Relaxed point defects in Hf5Os12Re12 (I-43m)

Each is one defect in a periodic cell, named by the atoms that it adds and removes. Nearby atoms may have rearranged, and its site needn't be the most stable one. Unless it was free, the lattice is the bulk crystal's, which may come from another functional.

Cu in place of one Hf atom (CuHf9Os24Re24), relaxed in r2SCAN:
58
Lattice="0 0 -9.6535 0 9.6535 0 9.6535 0 0" pbc="T T T"
Re 6.232 3.422 -9.351
Re 3.422 6.232 -9.351
Os 6.925 0.872 -8.781
Os 8.781 2.729 -8.781
Os 0.872 6.925 -8.781
Os 2.729 8.781 -8.781
Re 4.533 1.409 -8.244
Re 1.409 4.533 -8.244
Re 8.244 5.12 -8.244
Re 5.12 8.244 -8.244
Hf 1.721 1.721 -7.933
Hf 7.933 7.933 -7.933
Os 3.951 3.951 -7.57
Os 5.703 5.703 -7.57
Os 8.781 0.872 -6.925
Os 0.872 8.781 -6.925
Hf 6.593 3.061 -6.593
Hf 3.061 6.593 -6.593
Re 6.232 0.303 -6.232
Re 9.351 3.422 -6.232
Re 0.303 6.232 -6.232
Re 3.422 9.351 -6.232
Os 3.951 2.083 -5.703
Os 2.083 3.951 -5.703
Os 7.57 5.703 -5.703
Os 5.703 7.57 -5.703
Re 1.409 1.409 -5.12
Re 8.244 8.244 -5.12
Hf 4.827 4.827 -4.827
Re 8.244 1.409 -4.533
Re 1.409 8.244 -4.533
Os 5.703 2.083 -3.951
Os 7.57 3.951 -3.951
Os 2.083 5.703 -3.951
Os 3.951 7.57 -3.951
Re 3.422 0.303 -3.422
Re 0.303 3.422 -3.422
Re 9.351 6.232 -3.422
Re 6.232 9.351 -3.422
Hf 3.061 3.061 -3.061
Hf 6.593 6.593 -3.061
Os 0.872 0.872 -2.729
Os 8.781 8.781 -2.729
Os 5.703 3.951 -2.083
Os 3.951 5.703 -2.083
Hf 7.933 1.721 -1.721
Hf 1.721 7.933 -1.721
Re 5.12 1.409 -1.409
Re 8.244 4.533 -1.409
Re 1.409 5.12 -1.409
Re 4.533 8.244 -1.409
Os 2.729 0.872 -0.872
Os 0.872 2.729 -0.872
Os 8.781 6.925 -0.872
Os 6.925 8.781 -0.872
Re 3.422 3.422 -0.303
Re 6.232 6.232 -0.303
Cu 0 0 0

Cu in place of one Re atom (CuHf10Os24Re23), relaxed in r2SCAN:
58
Lattice="0 0 -9.6535 0 9.6535 0 9.6535 0 0" pbc="T T T"
Re 6.245 3.418 -9.351
Re 3.418 6.245 -9.351
Os 6.918 0.876 -8.778
Os 8.782 2.75 -8.782
Os 0.876 6.918 -8.778
Os 2.75 8.782 -8.782
Re 4.525 1.408 -8.241
Re 1.408 4.525 -8.241
Re 8.222 5.126 -8.24
Re 5.126 8.222 -8.24
Hf 7.877 7.877 -7.896
Hf 1.772 1.772 -7.824
Os 3.938 3.938 -7.575
Os 5.685 5.685 -7.57
Os 8.791 0.879 -6.921
Os 0.879 8.791 -6.921
Hf 6.579 3.041 -6.589
Hf 3.041 6.579 -6.589
Re 6.234 0.279 -6.264
Re 0.279 6.234 -6.264
Re 9.353 3.415 -6.202
Re 3.415 9.353 -6.202
Os 3.973 2.078 -5.677
Os 2.078 3.973 -5.677
Os 7.556 5.692 -5.696
Os 5.692 7.556 -5.696
Cu 1.383 1.383 -5.171
Re 8.237 8.237 -5.147
Hf 4.824 4.824 -4.824
Re 8.235 1.423 -4.53
Re 1.423 8.235 -4.53
Os 7.564 3.954 -3.953
Os 3.954 7.564 -3.953
Os 5.724 2.074 -3.934
Os 2.074 5.724 -3.934
Re 3.372 0.303 -3.462
Re 0.303 3.372 -3.462
Re 9.342 6.224 -3.401
Re 6.224 9.342 -3.401
Hf 3.047 3.047 -3.078
Hf 6.598 6.598 -3.049
Os 8.799 8.799 -2.778
Os 0.908 0.908 -2.744
Os 5.698 3.958 -2.084
Os 3.958 5.698 -2.084
Hf 7.888 1.777 -1.757
Hf 1.777 7.888 -1.757
Re 5.133 1.43 -1.398
Re 8.259 4.532 -1.427
Re 1.43 5.133 -1.398
Re 4.532 8.259 -1.427
Os 2.752 0.875 -0.862
Os 0.875 2.752 -0.862
Os 8.79 6.927 -0.881
Os 6.927 8.79 -0.881
Re 3.421 3.421 -0.314
Re 6.243 6.243 -0.295
Hf 0.013 0.013 0

Cu in place of one Os atom (CuHf10Os23Re24), relaxed in r2SCAN:
58
Lattice="0 0 -9.6535 0 9.6535 0 9.6535 0 0" pbc="T T T"
Re 6.23 3.411 -9.357
Re 3.413 6.228 -9.357
Os 6.919 0.88 -8.787
Os 8.783 2.742 -8.785
Os 0.882 6.917 -8.787
Os 2.744 8.781 -8.785
Re 4.521 1.428 -8.259
Re 1.431 4.519 -8.259
Re 8.256 5.126 -8.231
Re 5.128 8.254 -8.23
Hf 1.777 1.775 -7.864
Hf 7.89 7.888 -7.883
Os 5.709 5.707 -7.566
Os 3.96 3.958 -7.549
Os 8.794 0.871 -6.917
Os 0.873 8.792 -6.917
Hf 6.6 3.059 -6.597
Hf 3.061 6.598 -6.597
Re 6.24 0.303 -6.246
Re 9.345 3.415 -6.234
Re 0.305 6.238 -6.246
Re 3.416 9.343 -6.232
Os 3.95 2.073 -5.686
Os 2.076 3.949 -5.686
Os 7.573 5.702 -5.689
Os 5.704 7.571 -5.689
Re 1.436 1.437 -5.119
Re 8.28 8.279 -5.144
Hf 4.818 4.816 -4.818
Re 8.241 1.38 -4.523
Re 1.383 8.238 -4.523
Os 5.704 2.088 -3.955
Os 7.571 3.942 -3.955
Os 2.09 5.702 -3.955
Os 3.944 7.569 -3.955
Re 3.447 0.3 -3.41
Re 0.302 3.444 -3.41
Re 9.354 6.225 -3.416
Re 6.227 9.352 -3.415
Hf 6.601 6.598 -3.066
Hf 3.023 3.02 -3.032
Cu 0.864 0.862 -2.712
Os 8.746 8.744 -2.729
Os 5.697 3.952 -2.09
Os 3.954 5.695 -2.09
Hf 7.938 1.777 -1.784
Hf 1.779 7.936 -1.784
Re 5.159 1.413 -1.413
Re 8.215 4.537 -1.401
Re 1.415 5.157 -1.413
Re 4.539 8.214 -1.402
Os 2.752 0.893 -0.884
Os 0.895 2.75 -0.885
Os 8.794 6.909 -0.857
Os 6.911 8.792 -0.857
Re 3.441 3.44 -0.287
Re 6.251 6.25 -0.295
Hf 0.025 0.023 -0.021
